Relaxed structures from a DFT study of Al in place of Hf at the 180° domain wall on (010) in polar orthorhombic (Pca21) HfO2

They can include metastable forms and reference structures, such as a clean host or a free molecule. Learned potentials proposed many of the starting structures, and made any amorphous part.

The defect with the wall at one place (AlHf55O112, charge -1), relaxed in r2SCAN+rVV10:
168
Lattice="5.1112 5.1266 0 -5.1112 5.1266 0 0.0002 0.0001 34.3494" pbc="T T T"
O -1.244 1.348 0.238
O -3.8 6.344 0.238
O 1.312 6.344 0.238
O -1.244 6.474 0.239
Hf 0.087 2.742 1.117
Hf -2.469 4.948 1.117
Hf 2.642 4.948 1.117
Hf 0.087 7.869 1.117
O -3.116 3.199 2.052
O 1.995 3.199 2.052
O -0.561 4.49 2.052
O -0.561 9.617 2.052
O -0.54 1.92 2.839
O -3.097 5.768 2.839
O 2.014 5.768 2.839
O -0.54 7.046 2.839
Hf 0.12 0.171 3.774
Hf 0.12 5.297 3.774
Hf -2.435 7.516 3.773
Hf 2.676 7.516 3.773
O -1.153 3.79 4.68
O -3.709 3.895 4.68
O 1.402 3.895 4.68
O -1.153 8.917 4.68
O -1.157 1.227 5.131
O -1.157 6.354 5.131
O -3.712 6.458 5.131
O 1.399 6.458 5.132
Hf -2.429 4.951 6.05
Hf 0.127 2.732 6.05
Hf 2.682 4.951 6.05
Hf 0.126 7.859 6.05
O -3.102 3.214 6.993
O 2.01 3.214 6.992
O -0.546 4.469 6.992
O -0.547 9.595 6.993
O -0.544 1.898 7.741
O -3.101 5.784 7.741
O 2.01 5.784 7.741
O -0.545 7.024 7.741
Hf 0.14 0.164 8.709
Hf 0.139 5.291 8.708
Hf -2.416 7.515 8.708
Hf 2.695 7.517 8.709
O -1.127 3.781 9.607
O -3.683 3.9 9.609
O 1.428 3.898 9.607
O -1.127 8.906 9.609
O -1.137 1.22 10.05
O -1.136 6.348 10.051
O -3.692 6.458 10.052
O 1.419 6.457 10.05
Hf 0.148 2.731 10.99
Hf 2.703 4.947 10.985
Hf -2.404 4.95 10.992
Hf 0.149 7.852 10.991
O -3.079 3.209 11.914
O 2.028 3.21 11.921
O -0.521 4.471 11.916
O -0.535 9.587 11.924
O -0.543 1.886 12.659
O -3.091 5.79 12.666
O 2.02 5.781 12.662
O -0.531 7.022 12.67
Hf 0.147 0.166 13.639
Hf 2.698 7.505 13.643
Hf 0.161 5.282 13.655
Hf -2.402 7.525 13.653
O -1.11 3.764 14.514
O -3.677 3.892 14.504
O 1.448 3.899 14.545
O -1.107 8.909 14.57
O -1.129 1.218 14.981
O -1.126 6.346 14.974
O 1.429 6.449 14.983
O -3.691 6.456 14.967
Hf -2.395 4.934 15.867
Hf 0.165 7.874 15.949
Hf 0.141 2.698 15.953
Hf 2.739 4.955 15.955
O -3.018 3.172 16.779
O 2.035 3.201 16.81
O -0.527 4.443 16.812
O -0.441 9.611 16.909
O -3.072 5.757 17.546
O 1.939 5.766 17.588
O -0.601 7.033 17.586
O -0.484 1.801 17.658
Al -4.716 5.345 18.298
Hf 0.017 5.315 18.543
Hf -2.517 7.536 18.557
Hf 2.632 7.47 18.557
O -3.868 3.923 19.299
O -1.274 3.839 19.378
O 1.273 3.881 19.397
O -1.304 8.921 19.443
O 1.223 1.265 19.773
O -1.286 6.374 19.892
O 1.262 6.455 19.866
O -1.345 1.352 20.015
Hf 0.01 2.722 20.731
Hf -2.584 4.952 20.708
Hf 2.609 4.96 20.716
Hf 0.004 7.924 20.703
O -3.194 3.218 21.657
O 1.934 3.185 21.672
O -0.647 4.482 21.678
O 4.49 4.507 21.713
O -0.577 1.966 22.533
O -3.173 5.767 22.468
O 1.959 5.759 22.487
O -0.603 7.073 22.471
Hf 0.047 0.193 23.398
Hf 0.044 5.314 23.352
Hf -2.506 7.521 23.369
Hf 2.603 7.52 23.363
O 1.285 3.796 24.286
O -1.272 3.915 24.292
O 3.84 3.911 24.297
O 1.29 8.92 24.284
O 1.326 1.357 24.777
O -1.234 6.348 24.765
O 3.866 6.352 24.786
O 1.319 6.486 24.769
Hf -0.009 2.75 25.624
Hf -2.558 4.956 25.63
Hf 2.541 4.957 25.63
Hf -0.007 7.87 25.627
O -1.906 3.212 26.589
O -4.463 4.492 26.581
O 0.645 4.493 26.585
O -1.909 8.336 26.586
O 0.627 1.936 27.375
O -1.923 5.767 27.377
O 3.181 5.763 27.381
O 0.63 7.062 27.377
Hf -0.019 0.181 28.282
Hf -0.018 5.308 28.287
Hf -2.574 7.52 28.285
Hf 2.538 7.519 28.286
O 1.271 3.805 29.209
O -1.284 3.895 29.21
O 3.827 3.894 29.209
O 1.271 8.931 29.208
O -1.292 1.335 29.67
O -3.848 6.363 29.668
O 1.263 6.364 29.671
O -1.293 6.462 29.67
Hf -0.008 2.74 30.557
Hf -2.564 4.958 30.556
Hf 2.548 4.957 30.556
Hf -0.008 7.867 30.557
O -1.906 3.21 31.503
O -4.461 4.486 31.504
O 0.65 4.486 31.504
O -1.906 8.337 31.503
O 0.66 1.933 32.294
O -1.896 5.762 32.294
O 3.216 5.762 32.294
O 0.659 7.06 32.294
Hf 0.014 0.181 33.215
Hf 0.014 5.308 33.214
Hf -2.541 7.513 33.214
Hf 2.57 7.513 33.214
O -1.212 3.783 34.105
O -3.768 3.91 34.106
O 1.343 3.91 34.106
O -1.212 8.909 34.106
